Relaxed structures from a DFT study of one Fe atom on free-standing monolayer 1T-PtSe2 with one Se vacancy in the upper face

They can include metastable forms and reference structures, such as a clean host or a free molecule. Learned potentials proposed many of the starting structures, and made any amorphous part.

A slab (FePt16Se31, net moment 2 μB), relaxed in r2SCAN+rVV10:
48
Lattice="14.737 0 0 -7.3685 12.7626 0 0 0 17" pbc="T T F"
Fe 12.502 1.247 6.779
Se 10.496 2.404 7.017
Se 3.759 2.106 7.545
Se 7.269 2.107 7.515
Se -1.827 5.268 7.489
Se 9.14 5.348 7.516
Se 7.385 8.385 7.544
Se 0.007 8.459 7.541
Se -5.491 11.634 7.543
Se 1.853 11.644 7.487
Se 0.021 2.021 7.555
Se 1.842 5.257 7.552
Se 5.501 5.289 7.553
Se -3.68 8.451 7.558
Se 3.698 8.472 7.551
Se -1.829 11.657 7.558
Se 5.589 11.668 7.553
Pt 9.193 1.043 8.741
Pt 11.023 4.213 8.742
Pt 1.87 0.958 8.824
Pt -0.02 4.186 8.847
Pt 3.694 10.62 8.845
Pt 7.435 10.599 8.824
Pt 5.521 1.012 8.907
Pt 3.658 4.184 8.899
Pt 7.338 4.228 8.86
Pt -1.828 7.381 8.861
Pt 1.852 7.395 8.87
Pt 5.535 7.437 8.899
Pt 9.213 7.409 8.908
Pt -3.658 10.575 8.878
Pt 0.023 10.588 8.86
Pt 13.063 0.921 9.096
Se 11.069 0.008 10.145
Se 9.214 3.143 10.099
Se 12.858 3.104 10.146
Se 1.799 3.072 10.192
Se 5.521 3.15 10.22
Se 0.008 6.294 10.171
Se 3.684 6.337 10.205
Se 7.362 6.34 10.221
Se 11.081 6.262 10.167
Se -1.81 9.509 10.2
Se 1.883 9.542 10.17
Se -5.527 9.573 10.208
Se 5.568 9.602 10.19
Se -3.723 12.695 10.209
Se 0.08 12.731 10.165

A slab (FePt16Se31, net moment 2 μB), relaxed in r2SCAN+rVV10:
48
Lattice="14.737 0 0 -7.3685 12.7626 0 0 0 17" pbc="T T F"
Fe 14.69 0.028 6.551
Se -0.008 2.204 7.419
Se -5.512 11.693 7.437
Se 5.457 11.67 7.42
Se 10.952 2.187 7.649
Se 7.353 2.146 7.737
Se 3.745 2.182 7.665
Se -1.843 5.341 7.742
Se 1.811 5.338 7.745
Se 5.517 5.325 7.738
Se 9.188 5.325 7.737
Se 7.353 8.432 7.665
Se -3.682 8.523 7.739
Se -0.016 8.519 7.723
Se 3.653 8.529 7.746
Se -1.851 11.693 7.739
Se 1.824 11.692 7.743
Pt 1.805 1.056 8.781
Pt 12.907 1.058 8.761
Pt 7.358 10.675 8.78
Pt 5.491 1.073 9.046
Pt 9.218 1.074 9.044
Pt 3.658 4.247 9.048
Pt 11.049 4.246 9.044
Pt 5.521 7.475 9.048
Pt 9.186 7.474 9.046
Pt -0.018 4.293 9.084
Pt 7.353 4.265 9.072
Pt -1.852 7.459 9.058
Pt 1.823 7.458 9.056
Pt -3.675 10.632 9.068
Pt -0.015 10.64 9.058
Pt 3.643 10.635 9.085
Se 3.53 0.043 10.265
Se 11.181 0.052 10.261
Se 1.787 3.068 10.273
Se 12.916 3.056 10.26
Se 5.607 9.684 10.273
Se 9.098 9.686 10.264
Se 7.355 0.015 10.369
Se 5.502 3.196 10.389
Se 9.206 3.196 10.387
Se 3.673 6.39 10.369
Se 7.354 6.403 10.389
Se 11.035 6.389 10.369
Se -0.014 6.516 10.448
Se -1.756 9.525 10.446
Se 1.718 9.519 10.449

A slab (FePt16Se31, net moment 4 μB), relaxed in r2SCAN+rVV10:
48
Lattice="14.737 0 0 -7.3685 12.7626 0 0 0 17" pbc="T T F"
Fe 7.347 12.751 6.767
Se 0.03 2.251 7.256
Se 5.402 11.629 7.253
Se -5.405 11.666 7.255
Se 10.867 2.231 7.387
Se 7.363 8.3 7.386
Se 7.361 2.129 7.537
Se 3.793 2.192 7.454
Se -1.839 5.338 7.542
Se 5.523 5.314 7.537
Se 9.198 5.313 7.532
Se -3.667 8.505 7.542
Se 0.004 8.513 7.547
Se 1.836 5.339 7.556
Se 3.665 8.508 7.55
Se -1.829 11.686 7.556
Se 1.83 11.687 7.55
Pt 1.853 1.072 8.608
Pt 12.91 1.076 8.576
Pt 7.385 10.647 8.577
Pt 9.224 1.069 8.847
Pt 11.043 4.25 8.835
Pt 9.199 7.442 8.834
Pt 5.536 7.457 8.846
Pt 5.507 1.065 8.861
Pt 3.674 4.24 8.861
Pt -0.007 4.281 8.875
Pt 7.362 4.253 8.865
Pt -1.84 7.449 8.874
Pt 1.841 7.451 8.883
Pt -3.667 10.62 8.875
Pt 0.003 10.636 8.883
Pt 3.669 10.629 8.875
Se 3.555 0.032 10.097
Se 11.185 0.062 10.061
Se 1.803 3.067 10.097
Se 12.908 3.059 10.06
Se 5.644 9.659 10.061
Se 9.101 9.652 10.059
Se 7.371 0.008 10.196
Se 5.516 3.187 10.193
Se 9.215 3.191 10.178
Se -0.004 6.434 10.232
Se 3.691 6.383 10.196
Se 7.368 6.389 10.178
Se 11.049 6.382 10.189
Se -1.801 9.546 10.232
Se 1.813 9.558 10.233

A slab (FePt16Se31), relaxed in r2SCAN+rVV10:
48
Lattice="14.737 0 0 -7.3685 12.7626 0 0 0 17" pbc="T T F"
Se -0.109 2.143 7.131
Se 10.965 2.141 7.109
Se -5.61 11.711 7.146
Se 5.426 11.731 7.132
Se 3.658 2.143 7.207
Se 7.303 2.122 7.243
Se -1.913 5.323 7.201
Se 1.781 5.319 7.211
Se 5.463 5.318 7.242
Se 9.151 5.322 7.243
Se -3.762 8.511 7.22
Se -0.071 8.514 7.215
Se 3.622 8.507 7.211
Se 7.311 8.469 7.207
Se -1.915 11.711 7.22
Se 1.771 11.703 7.201
Pt 1.726 1.077 8.436
Fe 12.769 1.1 8.385
Pt 7.268 10.676 8.437
Pt 9.183 1.064 8.528
Pt -0.076 4.242 8.507
Pt 11.007 4.223 8.528
Pt -1.913 7.446 8.536
Pt 1.776 7.447 8.537
Pt -0.068 10.642 8.536
Pt -3.776 10.652 8.515
Pt 3.625 10.653 8.507
Pt 5.455 1.061 8.569
Pt 3.609 4.246 8.556
Pt 7.306 4.254 8.559
Pt 5.465 7.46 8.556
Pt 9.146 7.454 8.569
Pt 14.442 0.134 9.737
Se 3.533 0.018 9.828
Se 11.121 0.013 9.814
Se 1.73 3.145 9.83
Se 12.887 3.071 9.814
Se 5.479 9.638 9.83
Se 9.088 9.64 9.828
Se 7.338 0.005 9.867
Se 5.458 3.193 9.891
Se 9.17 3.178 9.867
Se -0.071 6.372 9.857
Se 3.612 6.387 9.871
Se 7.301 6.385 9.891
Se 11.002 6.351 9.867
Se -1.928 9.585 9.859
Se 1.784 9.584 9.857

A slab (FePt16Se31, net moment 2 μB), relaxed in r2SCAN+rVV10:
48
Lattice="14.737 0 0 -7.3685 12.7626 0 0 0 17" pbc="T T F"
Pt 7.728 10.511 6.926
Se -5.154 12.013 6.851
Se 7.246 8.181 7.07
Se -0.022 2.134 7.261
Se 7.415 2.137 7.344
Se 11.052 2.137 7.343
Se 3.754 2.197 7.296
Se -1.872 5.33 7.32
Se 1.829 5.32 7.346
Se -3.741 8.542 7.255
Se -0.018 8.521 7.318
Se -1.797 11.734 7.276
Se 5.531 11.677 7.256
Se 5.502 5.316 7.373
Se 9.21 5.325 7.355
Se 3.654 8.498 7.357
Se 1.897 11.7 7.352
Pt 1.841 1.118 8.484
Pt -3.71 10.708 8.513
Pt 12.996 0.997 8.619
Pt 5.529 1.084 8.637
Pt -0.033 4.253 8.63
Pt -1.893 7.476 8.615
Pt 9.139 7.5 8.595
Pt 0 10.651 8.64
Pt 9.266 1.059 8.692
Pt 3.655 4.245 8.694
Pt 7.371 4.259 8.677
Pt 11.055 4.253 8.673
Pt 1.803 7.447 8.67
Pt 5.482 7.433 8.684
Pt 3.702 10.614 8.679
Fe 7.075 11.001 9.194
Se 3.611 0.028 9.878
Se 10.997 6.445 9.947
Se -1.924 9.621 9.912
Se -5.578 9.708 9.898
Se 7.374 0.01 9.971
Se 1.76 3.116 9.955
Se 12.918 3.123 9.956
Se 5.522 3.189 10.004
Se 9.219 3.195 10.007
Se -0.064 6.392 9.965
Se 3.628 6.38 10.034
Se 7.358 6.408 9.98
Se 1.81 9.573 9.999
Se 3.784 12.749 9.993
Se 5.402 9.502 10.149

A slab (FePt16Se31, net moment 2 μB), relaxed in r2SCAN+rVV10:
48
Lattice="14.737 0 0 -7.3685 12.7626 0 0 0 17" pbc="T T F"
Se -0.007 2.125 7.018
Se -5.187 11.729 6.965
Se 5.171 11.73 6.963
Se 3.848 2.228 7.106
Se 10.874 2.229 7.106
Se 7.361 8.27 7.083
Se 7.36 2.139 7.198
Se -1.865 5.3 7.198
Se 1.85 5.3 7.198
Se 5.531 5.326 7.235
Se 9.191 5.326 7.235
Se -0.008 8.473 7.243
Se -1.828 11.67 7.216
Se 1.811 11.67 7.215
Se -3.679 8.463 7.252
Se 3.664 8.463 7.251
Pt 7.36 11.997 7.868
Pt 1.941 1.072 8.246
Pt 12.78 1.073 8.245
Pt 5.534 1.06 8.515
Pt 9.187 1.06 8.514
Pt -0.008 4.2 8.465
Pt 3.683 4.24 8.542
Pt 11.038 4.24 8.542
Pt -3.645 10.603 8.546
Pt 3.63 10.603 8.544
Pt 7.361 4.244 8.554
Pt -1.842 7.401 8.566
Pt 1.827 7.401 8.565
Pt 5.508 7.417 8.593
Pt 9.214 7.417 8.593
Pt -0.008 10.603 8.564
Fe 7.361 9.846 8.823
Se 1.805 3.056 9.735
Se 12.917 3.056 9.735
Se 3.626 0.022 9.765
Se 11.095 0.022 9.764
Se 5.522 3.167 9.871
Se 9.2 3.167 9.87
Se -0.008 6.298 9.868
Se 3.662 6.348 9.904
Se 7.361 6.347 9.922
Se 11.058 6.348 9.904
Se -1.826 9.524 9.917
Se 1.811 9.523 9.916
Se -0.008 12.739 9.872
Se -5.353 9.502 10.037
Se 5.337 9.502 10.036

A slab (FePt16Se31), relaxed in r2SCAN+rVV10:
48
Lattice="14.737 0 0 -7.3685 12.7626 0 0 0 17" pbc="T T F"
Se 3.756 2.171 7.134
Se 10.912 2.171 7.134
Se 7.334 8.367 7.133
Se -0.034 2.107 7.163
Se 7.333 2.113 7.217
Se -1.882 5.299 7.198
Se 1.812 5.299 7.198
Se 5.494 5.298 7.216
Se 9.173 5.298 7.217
Se -3.723 8.487 7.198
Se -0.034 8.491 7.195
Se 3.653 8.487 7.198
Se -5.562 11.683 7.163
Se -1.876 11.686 7.198
Se 1.806 11.686 7.198
Se 5.493 11.682 7.162
Pt 5.488 1.047 8.533
Pt 9.18 1.048 8.533
Pt 1.816 1.051 8.458
Pt 12.851 1.051 8.455
Pt -0.035 4.232 8.509
Pt 3.649 4.232 8.533
Pt 7.334 4.236 8.541
Pt 11.018 4.232 8.533
Pt -1.877 7.427 8.524
Pt 1.809 7.427 8.524
Pt 5.495 7.429 8.533
Pt 9.173 7.429 8.533
Pt -3.723 10.62 8.509
Pt -0.035 10.619 8.524
Pt 3.653 10.62 8.51
Pt 7.334 10.607 8.455
Fe 7.333 12.744 9.587
Se 1.788 3.135 9.831
Se 12.88 3.134 9.831
Se -0.035 6.357 9.845
Se -1.883 9.558 9.845
Se 1.813 9.558 9.846
Se 5.516 9.59 9.83
Se 9.152 9.59 9.831
Se -3.761 12.747 9.831
Se 3.693 12.748 9.83
Se 5.488 3.171 9.867
Se 9.179 3.171 9.867
Se 3.644 6.367 9.863
Se 7.334 6.368 9.866
Se 11.024 6.367 9.864
Se -0.035 12.738 9.863

A slab (FePt16Se31, net moment 2 μB), relaxed in r2SCAN+rVV10:
48
Lattice="14.737 0 0 -7.3685 12.7626 0 0 0 17" pbc="T T F"
Se 10.445 2.521 6.869
Fe 11.288 0.394 7.246
Se 5.68 11.553 7.203
Se 1.836 11.704 7.22
Se 0.084 2.089 7.366
Se 3.743 2.145 7.438
Se 7.224 2.174 7.402
Se -1.836 5.322 7.363
Se 1.851 5.309 7.414
Se 5.508 5.332 7.434
Se 9.131 5.405 7.423
Se 7.405 8.398 7.426
Se -0.001 8.505 7.403
Se 3.704 8.471 7.377
Se -3.696 8.497 7.458
Se -5.489 11.686 7.462
Se -1.851 11.707 7.454
Pt 9.124 1.117 8.623
Pt 11.022 4.245 8.618
Pt 3.715 10.626 8.626
Pt 13.178 0.939 8.727
Pt 1.861 1.035 8.713
Pt -0.003 4.229 8.691
Pt -1.83 7.425 8.739
Pt 1.853 7.44 8.723
Pt 0.013 10.633 8.729
Pt 7.431 10.643 8.727
Pt 5.499 1.061 8.805
Pt 3.658 4.236 8.772
Pt 7.328 4.28 8.76
Pt 5.534 7.474 8.771
Pt 9.217 7.451 8.826
Pt -3.665 10.62 8.79
Se 11.154 0.036 9.903
Se 12.892 3.044 9.883
Se 9.201 3.179 9.988
Se 0.01 6.354 10.046
Se 1.898 9.601 10.007
Se 5.529 9.645 10.029
Se 1.791 3.138 10.06
Se 5.506 3.199 10.115
Se 11.099 6.294 10.066
Se 3.675 6.389 10.072
Se 7.351 6.389 10.125
Se -5.545 9.629 10.115
Se -1.784 9.56 10.072
Se -3.736 12.736 10.131
Se 0.045 12.756 10.07

A slab (FePt16Se31, net moment 2 μB), relaxed in r2SCAN+rVV10:
48
Lattice="14.737 0 0 -7.3685 12.7626 0 0 0 17" pbc="T T F"
Se 0.823 1.811 6.404
Se 3.868 2.2 7.414
Se 10.787 2.183 7.397
Se 1.8 5.296 7.522
Se 5.563 5.367 7.53
Se -5.503 11.579 7.464
Se 7.368 2.129 7.581
Se -1.854 5.275 7.585
Se 9.21 5.311 7.586
Se 7.397 8.449 7.551
Se -3.676 8.468 7.586
Se -0.023 8.505 7.557
Se 3.728 8.606 7.571
Se -1.851 11.679 7.58
Se 1.808 11.692 7.619
Se 5.577 11.803 7.608
Pt -0.711 1.871 8.143
Pt 1.984 1.044 8.507
Pt 3.697 4.264 8.805
Pt 1.862 7.45 8.829
Pt 7.39 10.649 8.838
Fe 12.004 0.818 8.918
Pt 5.5 1.059 8.89
Pt 11.035 4.194 8.89
Pt -0.008 4.264 8.917
Pt 7.357 4.266 8.898
Pt -1.838 7.412 8.905
Pt 9.215 7.435 8.919
Pt 5.547 7.49 8.894
Pt -3.694 10.6 8.881
Pt -0.028 10.608 8.917
Pt 9.127 1.038 8.971
Pt 3.669 10.679 8.963
Se 1.863 3.056 10.004
Se 3.558 0.012 10.141
Se 12.911 2.983 10.13
Se 5.495 3.206 10.193
Se 11.071 6.311 10.226
Se 0.053 6.398 10.193
Se 3.683 6.383 10.161
Se 7.354 6.386 10.234
Se 1.82 9.527 10.229
Se 5.57 9.64 10.229
Se 9.183 9.597 10.202
Se 9.17 3.19 10.255
Se -1.847 9.539 10.254
Se -0.083 12.726 10.273
Se 3.339 12.606 10.596

A slab (FePt16Se31, net moment 2 μB), relaxed in r2SCAN+rVV10:
48
Lattice="14.737 0 0 -7.3685 12.7626 0 0 0 17" pbc="T T F"
Se -5.143 11.859 6.77
Se 5.524 11.689 7.049
Se -0.017 2.062 7.115
Se 3.794 2.156 7.082
Se 10.983 2.191 7.077
Se -1.832 5.283 7.139
Se -3.666 8.479 7.084
Se 0.035 8.471 7.134
Se -1.715 11.728 7.054
Se 1.927 11.684 7.137
Se 7.423 2.163 7.151
Se 1.853 5.277 7.172
Se 9.214 5.331 7.185
Se 5.549 5.37 7.239
Se 7.273 8.475 7.236
Se 3.69 8.459 7.254
Pt 7.675 10.778 7.907
Pt 1.896 1.031 8.286
Pt -3.576 10.662 8.321
Pt 12.917 1.018 8.435
Pt 5.574 1.065 8.435
Pt -1.832 7.421 8.443
Pt 0.052 10.62 8.435
Pt 9.257 1.06 8.465
Pt 0 4.196 8.456
Pt 3.688 4.204 8.496
Pt 11.073 4.241 8.487
Pt 7.393 4.264 8.52
Pt 1.829 7.391 8.52
Pt 9.204 7.474 8.466
Pt 3.647 10.574 8.55
Pt 5.502 7.443 8.65
Se -5.532 9.753 9.555
Fe 6.056 11.529 9.563
Se -1.811 9.562 9.746
Se -3.677 12.747 9.678
Se 1.816 3.053 9.754
Se 12.916 3.106 9.775
Se 5.544 3.162 9.821
Se 9.238 3.172 9.815
Se -0.028 6.323 9.799
Se -3.673 6.398 9.786
Se 1.792 9.523 9.844
Se 0.04 12.743 9.768
Se 3.622 6.289 9.898
Se 7.416 6.39 9.877
Se 3.741 12.73 9.879
Se 5.133 9.396 10.23

A slab (FePt16Se31, net moment 2 μB), relaxed in r2SCAN+rVV10:
48
Lattice="14.737 0 0 -7.3685 12.7626 0 0 0 17" pbc="T T F"
Se -5.39 12.559 6.405
Se 3.835 2.241 7.414
Se 7.28 8.237 7.395
Se 7.425 2.124 7.531
Se -0.096 2.196 7.464
Se -1.886 11.663 7.522
Se 11.011 2.172 7.551
Se -1.877 5.335 7.587
Se 1.816 5.31 7.581
Se 5.524 5.305 7.581
Se 9.2 5.31 7.586
Se -3.732 8.509 7.585
Se -0.019 8.48 7.557
Se 3.656 8.472 7.619
Se 1.943 11.678 7.571
Se 5.633 11.682 7.606
Pt -6.108 11.203 8.146
Pt 1.893 1.186 8.506
Pt 5.537 1.059 8.805
Pt 12.913 1.065 8.837
Pt 0.01 10.64 8.829
Pt 9.256 1.048 8.894
Pt 3.663 4.224 8.89
Pt 7.368 4.228 8.899
Pt -0.039 4.253 8.882
Pt 11.042 4.252 8.919
Pt 1.8 7.424 8.917
Pt 9.145 7.45 8.89
Pt -1.873 7.454 8.905
Fe 6.705 9.976 8.913
Pt -3.683 10.613 8.918
Pt 5.458 7.374 8.971
Pt 3.71 10.59 8.963
Se 3.574 0.075 10.004
Se 1.786 3.065 10.141
Se 9.034 9.679 10.131
Se 5.52 3.146 10.194
Se 12.899 3.144 10.202
Se 9.203 3.166 10.234
Se 10.997 6.422 10.227
Se -1.805 9.599 10.193
Se 1.788 9.565 10.229
Se -0.004 12.751 10.161
Se 3.761 12.756 10.228
Se 3.607 6.318 10.273
Se 7.343 6.336 10.255
Se -0.034 6.383 10.255
Se 5.214 9.342 10.595
